Relaxed structures from a DFT study of atomic N adsorbed on bare CoSi2(111), ending in a Si-Co-Si trilayer

They can include metastable forms and reference structures, such as a clean host or a free molecule. Learned potentials proposed many of the starting structures, and made any amorphous part.

A slab (Co27NSi54), relaxed in rev-vdW-DF2 with the first 27 atoms held:
82
Lattice="11.3464 0 0 -5.6732 9.8263 0 0 0 25.195" pbc="T T F"
Si 0 0 5.039
Si 3.782 0 5.039
Si 7.564 0 5.039
Si -1.891 3.275 5.039
Si 1.891 3.275 5.039
Si 5.673 3.275 5.039
Si -3.782 6.551 5.039
Si 0 6.551 5.039
Si 3.782 6.551 5.039
Co 0 2.184 5.811
Co 3.782 2.184 5.811
Co 7.565 2.184 5.811
Co -1.891 5.459 5.811
Co 1.891 5.459 5.811
Co 5.673 5.459 5.811
Co -3.782 8.735 5.811
Co 0 8.735 5.811
Co 3.782 8.735 5.811
Si 1.891 1.091 6.583
Si 5.673 1.091 6.583
Si 9.455 1.091 6.583
Si 0 4.367 6.583
Si 3.782 4.367 6.583
Si 7.564 4.367 6.583
Si -1.891 7.642 6.583
Si 1.891 7.642 6.583
Si 5.673 7.642 6.583
Si 0.021 8.723 8.021
Si 0.036 2.163 8.09
Si 3.796 2.204 8.087
Si 7.57 2.207 8.107
Si -1.909 5.442 8.107
Si 1.899 5.452 8.096
Si 5.674 5.459 8.084
Si -3.793 8.711 8.087
Si 3.791 8.729 8.096
Co 9.49 1.115 8.908
Co -0.003 4.325 8.908
Co 3.792 4.363 8.918
Co 5.681 7.636 8.917
Co 5.686 1.04 8.956
Co 1.913 1.079 8.979
Co 7.548 4.376 8.96
Co -1.841 7.656 8.956
Co 1.853 7.665 8.968
Si 3.754 0.015 9.504
Si 7.665 0.043 9.677
Si 1.899 3.295 9.727
Si 5.67 3.272 9.743
Si 9.443 3.282 9.743
Si 0.013 6.442 9.677
Si 3.8 6.539 9.736
Si -3.781 6.554 9.743
Si 5.661 9.81 9.727
Co -0.073 8.776 10.519
Si 9.448 1.093 11.24
Si 5.748 1.165 11.235
Si -0.005 4.373 11.24
Si 3.787 4.39 11.203
Si -1.918 7.54 11.235
Si 5.656 7.626 11.202
Si 1.811 1.138 11.263
Si 7.507 4.4 11.29
Si 2.012 7.572 11.261
Co 1.901 3.298 12.041
Co -0.005 6.604 11.997
Co 1.843 9.803 11.996
Co 5.659 9.804 12.042
Co 5.571 3.177 12.123
Co 9.439 3.284 12.055
Co 3.847 6.513 12.098
Co -3.748 6.691 12.124
N 3.098 0.396 12.443
Si -0.013 2.19 12.719
Si 7.596 2.187 12.721
Si -1.878 5.429 12.722
Si 1.881 5.466 12.739
Si 3.771 8.738 12.739
Si 3.655 2.074 12.807
Si 5.742 5.418 12.817
Si -3.748 8.901 12.806
Si 0.364 8.524 13.018

A slab (Co27NSi54), relaxed in vdW-DF2 with the first 27 atoms held:
82
Lattice="11.6053 0 0 -5.8027 10.0505 0 0 0 25.77" pbc="T T F"
Si 0 0 5.154
Si 3.869 0 5.154
Si 7.737 0 5.154
Si -1.934 3.35 5.154
Si 1.934 3.35 5.154
Si 5.802 3.35 5.154
Si -3.869 6.7 5.154
Si 0 6.7 5.154
Si 3.869 6.7 5.154
Co 0 2.234 5.944
Co 3.869 2.234 5.944
Co 7.737 2.234 5.944
Co -1.934 5.584 5.944
Co 1.934 5.584 5.944
Co 5.802 5.584 5.944
Co -3.869 8.934 5.944
Co 0 8.934 5.944
Co 3.869 8.934 5.944
Si 1.934 1.116 6.733
Si 5.802 1.116 6.733
Si 9.671 1.116 6.733
Si 0 4.466 6.733
Si 3.869 4.466 6.733
Si 7.737 4.466 6.733
Si -1.934 7.817 6.733
Si 1.934 7.817 6.733
Si 5.802 7.817 6.733
Si 0.025 8.92 8.204
Si 0.045 2.207 8.268
Si 3.883 2.251 8.272
Si 7.75 2.264 8.287
Si -1.955 5.557 8.287
Si 1.937 5.575 8.277
Si 5.799 5.586 8.258
Si -3.876 8.911 8.272
Si 3.876 8.934 8.277
Co 5.833 1.061 9.149
Co 9.712 1.145 9.118
Co -0.005 4.417 9.118
Co 3.876 4.463 9.124
Co -1.872 7.818 9.149
Co 5.809 7.813 9.123
Co 1.959 1.102 9.217
Co 7.711 4.481 9.186
Co 1.891 7.842 9.196
Si 3.848 0.011 9.69
Si 7.84 0.043 9.908
Si 0.014 6.59 9.908
Si 5.793 3.34 9.988
Si 1.941 3.374 9.97
Si 9.654 3.36 9.975
Si -3.864 6.713 9.988
Si 3.89 6.687 9.985
Si 5.785 10.032 9.97
Co -0.157 9.024 10.824
Si 9.65 1.126 11.509
Si 5.901 1.208 11.496
Si -0.019 4.48 11.509
Si 3.866 4.492 11.454
Si -1.964 7.686 11.496
Si 2.067 7.74 11.549
Si 5.779 7.806 11.453
Si 1.809 1.189 11.556
Si 7.655 4.514 11.579
Co 1.936 3.4 12.332
Co 9.633 3.372 12.332
Co 0.004 6.753 12.275
Co 1.891 10.02 12.274
Co 5.761 10.022 12.333
Co 5.663 3.234 12.427
Co 3.953 6.651 12.396
Co -3.839 6.881 12.428
N 3.069 0.463 12.779
Si 7.759 2.23 13.039
Si -0.033 2.251 13.029
Si -1.921 5.565 13.04
Si 1.928 5.605 13.068
Si 3.847 8.928 13.068
Si 3.693 2.103 13.184
Si 5.888 5.534 13.154
Si -3.841 9.152 13.183
Si 0.402 8.701 13.345

A slab (Co27NSi54), relaxed in RPBE with the first 27 atoms held:
82
Lattice="11.4353 0 0 -5.7177 9.9033 0 0 0 25.3925" pbc="T T F"
Si 0 0 5.079
Si 3.812 0 5.079
Si 7.624 0 5.079
Si -1.905 3.301 5.079
Si 1.905 3.301 5.079
Si 5.717 3.301 5.079
Si -3.812 6.602 5.079
Si 0 6.602 5.079
Si 3.812 6.602 5.079
Co 0 2.201 5.856
Co 3.812 2.201 5.856
Co 7.624 2.201 5.856
Co -1.906 5.502 5.856
Co 1.905 5.502 5.856
Co 5.717 5.502 5.856
Co -3.812 8.803 5.856
Co 0 8.803 5.856
Co 3.812 8.803 5.856
Si 1.905 1.1 6.635
Si 5.717 1.1 6.635
Si 9.529 1.1 6.635
Si 0 4.401 6.635
Si 3.812 4.401 6.635
Si 7.624 4.401 6.635
Si -1.906 7.702 6.635
Si 1.905 7.702 6.635
Si 5.717 7.702 6.635
Si 5.718 5.502 8.147
Si 0.02 8.792 8.083
Si 0.037 2.179 8.153
Si 3.825 2.221 8.15
Si 7.63 2.225 8.171
Si -1.924 5.484 8.171
Si 1.914 5.495 8.159
Si -3.823 8.78 8.15
Si 3.821 8.798 8.159
Co 1.927 1.088 9.048
Co 5.731 1.052 9.022
Co 9.565 1.123 8.976
Co -0.003 4.359 8.976
Co 3.822 4.397 8.986
Co 7.605 4.412 9.029
Co -1.858 7.714 9.022
Co 1.869 7.724 9.035
Co 5.726 7.696 8.985
Si 3.784 0.015 9.567
Si 7.726 0.045 9.749
Si 0.012 6.492 9.749
Si 1.913 3.321 9.802
Si 5.714 3.299 9.819
Si 9.517 3.308 9.814
Si -3.812 6.606 9.819
Si 3.831 6.59 9.81
Si 5.705 9.886 9.802
Co -0.075 8.846 10.598
Si 9.521 1.102 11.328
Si 5.799 1.177 11.32
Si -0.007 4.408 11.328
Si 3.816 4.424 11.29
Si -1.932 7.593 11.32
Si 2.029 7.631 11.344
Si 5.699 7.687 11.289
Si 1.822 1.148 11.353
Si 7.566 4.435 11.377
Co 1.914 3.325 12.134
Co 9.511 3.311 12.143
Co -0.004 6.654 12.089
Co 1.859 9.88 12.088
Co 5.702 9.883 12.135
Co 5.614 3.202 12.217
Co 3.875 6.565 12.188
Co -3.779 6.744 12.218
N 3.118 0.402 12.544
Si -0.016 2.209 12.798
Si 7.654 2.204 12.797
Si -1.894 5.472 12.798
Si 1.898 5.51 12.816
Si 3.8 8.805 12.816
Si 3.679 2.088 12.884
Si 5.787 5.461 12.897
Si -3.778 8.975 12.883
Si 0.398 8.573 13.119
